Relaxed crystal structures

RbC4N3 (P-1), relaxed in r2SCAN:
{"group": "P-1", "cell": {"a": 3.856, "b": 9.089, "c": 9.195, "alpha": 75.62, "beta": 93.02, "gamma": 82.89}, "sites": [["Rb", "2i", -0.0727, 0.1773, 0.3242], ["C", "2i", 0.441, 0.2348, 0.9427], ["C", "2i", 0.4871, 0.1941, 0.6935], ["C", "2i", 0.51, 0.2875, 0.7921], ["C", "2i", 0.5916, 0.4363, 0.7402], ["N", "2i", 0.3834, 0.1932, 0.068], ["N", "2i", 0.4687, 0.1161, 0.6109], ["N", "2i", 0.6597, 0.5602, 0.6991]]}

NaC4N3 (P6322), relaxed in r2SCAN:
{"group": "P6_322", "cell": {"a": 6.555, "c": 6.468}, "sites": [["Na", "2c", "1/3", "2/3", 0.25], ["C", "2a", 0, 0, 0], ["C", "6g", 0.2129, 0, 0], ["N", "6g", 0.3905, 0, 0]]}

AgC4N3 (Fdd2), relaxed in r2SCAN:
{"group": "Fdd2", "cell": {"a": 10.481, "b": 10.159, "c": 9.837}, "sites": [["Ag", "8a", 0, 0, 0.5], ["C", "8a", 0, 0, 0.0245], ["C", "8a", 0, 0, 0.1662], ["N", "8a", 0, 0, 0.2841], ["C", "16b", 0.1028, 0.0521, 0.9523], ["N", "16b", 0.1881, 0.0925, 0.8895]]}

AgC4N3 (Cmcm), relaxed in r2SCAN:
{"group": "Cmcm", "cell": {"a": 8.102, "b": 14.409, "c": 5.808}, "sites": [["Ag", "4c", 0, 0.0574, 0.25], ["N", "4c", 0, 0.9078, 0.25], ["C", "4c", 0, 0.8272, 0.25], ["C", "4c", 0, 0.7307, 0.25], ["C", "8g", 0.1494, 0.6821, 0.25], ["N", "8g", 0.2726, 0.6411, 0.25]]}

CuC4N3 (Fdd2), relaxed in r2SCAN:
{"group": "Fdd2", "cell": {"a": 14.894, "b": 3.574, "c": 26.494}, "sites": [["Cu", "8a", 0, 0, 0.1667], ["C", "8a", 0, 0, -0.0002], ["C", "8a", 0, 0, 0.0525], ["N", "8a", 0, 0, 0.0963], ["C", "16b", 0.0787, 0.9184, 0.9735], ["N", "16b", 0.1441, 0.8473, 0.9516]]}

CuC4N3 (Cc), relaxed in r2SCAN:
{"group": "Cc", "cell": {"a": 3.61, "b": 14.918, "c": 12.308, "beta": 92.79}, "sites": [["Cu", "4a", 0.5, 0.8859, 0.3335], ["C", "4a", -0.0066, 0.8772, -0.0007], ["C", "4a", 0.1451, 0.8844, 0.1054], ["N", "4a", 0.2735, 0.889, 0.1936], ["C", "4a", 0.8433, 0.9521, 0.9458], ["N", "4a", 0.7153, 0.0144, 0.9014], ["C", "4a", -0.0036, 0.7942, 0.9467], ["N", "4a", 0.0025, 0.7251, 0.9035]]}
